Relaxed surfaces of LiKIn2S4 (I-42m)

Miller indices refer to the conventional cell with roughly a = 5.8 Å, c = 12.6 Å. A slab's termination, or an adsorbate's site, needn't be the most stable one. Unless it was free, the lattice is the bulk crystal's, which may come from another functional.

A (215) slab (24 In, 12 K, 12 Li and 48 S atoms), relaxed in r2SCAN+rVV10 with the first 38 atoms held:
96
Lattice="11.136 0 0 -3.4437 20.9015 0 0 0 26.5727" pbc="T T F"
Li 8.22 10.395 11.343
Li 0.93 20.845 11.343
S 6.504 8.521 11.432
S -0.786 18.972 11.432
S 2.726 7.039 11.489
S 6.572 17.49 11.489
In 4.11 9.081 11.799
In -3.18 19.532 11.799
S 9.233 5.563 11.993
S 1.943 16.014 11.993
S 5.267 4.751 12.284
K 0 7.768 12.256
S -2.023 15.201 12.284
K 3.846 18.219 12.256
In 7.026 6.455 12.712
In -0.264 16.905 12.712
Li 2.916 5.141 13.169
Li 6.762 15.592 13.169
S 8.558 1.786 13.315
S 1.2 3.267 13.258
S 1.268 12.237 13.315
S 5.046 13.718 13.258
In 9.942 3.828 13.625
In 2.652 14.279 13.625
S 3.929 0.31 13.819
S 7.775 10.761 13.819
K 5.832 2.514 14.082
S 3.809 9.948 14.11
K -1.458 12.965 14.082
S 7.655 20.399 14.11
In 1.722 1.201 14.538
In 5.568 11.652 14.538
Li 1.458 10.338 14.995
Li 5.304 20.789 14.995
S 7.1 6.983 15.141
S -0.258 8.465 15.084
S -0.19 17.434 15.141
S 3.588 18.915 15.084
S 2.931 8.499 7.753
S 6.777 18.95 7.753
S 4.889 5.122 8.217
S -2.401 15.573 8.217
K 5.89 9.865 8.53
K -1.4 20.315 8.53
S 0.418 6.104 8.927
S 4.264 16.554 8.927
In 3.069 6.378 9.045
In 0.916 8.528 9.028
In 6.915 16.829 9.045
In 4.762 18.979 9.028
S 7.909 3.172 9.379
S 0.619 13.623 9.379
Li 9.304 5.113 9.642
Li 2.014 15.564 9.642
In 5.501 3.56 10.022
In -1.789 14.011 10.022
S 3.865 1.791 10.127
K 1.246 3.256 10.141
S 7.711 12.242 10.127
K 5.092 13.707 10.141
S 10.866 0.547 10.339
S -0.417 10.047 10.3
S 3.576 10.997 10.339
S 3.429 20.497 10.3
In 8.601 1.364 10.854
In 1.311 11.815 10.854
S 2.76 5.981 15.309
S 6.607 16.431 15.309
In 8.481 8.98 15.368
In 1.191 19.431 15.368
S 9.8 4.623 15.975
S 2.51 15.074 15.975
In 0.442 6.352 16.247
In 4.288 16.803 16.247
Li 7.47 4.966 16.311
Li 0.18 15.417 16.311
K 4.474 8.227 16.545
K -2.815 18.678 16.545
S 1.598 1.96 16.915
S 5.444 12.41 16.915
In 2.78 4.176 16.974
In 6.626 14.626 16.974
S 8.699 0.992 17.21
S 1.409 11.442 17.21
S 5.26 3.272 17.266
S -2.03 13.723 17.266
In 6.415 0.974 17.434
In -0.875 11.425 17.434
Li 3.632 1.381 17.669
Li 7.478 11.831 17.669
S 8.516 9.78 17.787
S 1.226 20.231 17.787
S 1.363 5.587 18.482
S 5.209 16.038 18.482
K 10.428 3.157 18.571
K 3.138 13.608 18.571

A (103) slab (12 In, 6 K, 6 Li and 24 S atoms), relaxed in r2SCAN+rVV10 with the first 18 atoms held:
48
Lattice="11.136 0 0 2.9159 11.0175 0 0 0 25.9527" pbc="T T F"
K 10.608 0.14 11.244
K 12.066 5.648 11.244
S 2.198 1.081 11.727
S 3.656 6.59 11.727
In 5.04 4.561 12.11
In 6.498 10.069 12.11
S 7.435 5.211 12.271
S 8.892 10.72 12.271
Li 9.15 3.473 12.976
Li 10.608 8.982 12.976
S 11.501 4.135 13.682
S 12.959 9.643 13.682
In 2.124 2.385 13.842
In 3.582 7.894 13.842
S 4.331 3.464 14.226
S 5.789 8.973 14.226
K 6.234 1.297 14.708
K 7.692 6.806 14.708
K 3.31 0.128 8.114
S 7.978 5.423 8.316
S 9.366 10.991 8.359
S 11.722 3.494 8.949
S 13.14 9.19 8.9
In 9.409 3.747 9.267
In 10.825 9.272 9.263
Li 3.807 7.981 9.829
S 4.75 3.229 10.028
S 6.159 8.702 10.06
Li 2.412 2.809 10.176
In 7.732 6.772 10.336
In 6.299 1.35 10.412
S 9.974 7.691 10.922
S 8.551 2.177 10.958
S 10.538 7.494 14.971
S 9.011 2.109 15.064
In 10.547 0.236 15.538
In 12.038 5.62 15.621
Li 6.467 10.551 15.815
S 1.707 1.069 15.913
S 3.206 6.541 15.896
Li 4.864 4.751 16.123
In 10.553 9.278 16.634
In 9.067 3.911 16.749
S 8.456 10.27 16.99
S 6.991 4.953 17.078
S 12.631 10.106 17.576
S 11.18 4.601 17.662
K 4.251 8.645 17.908
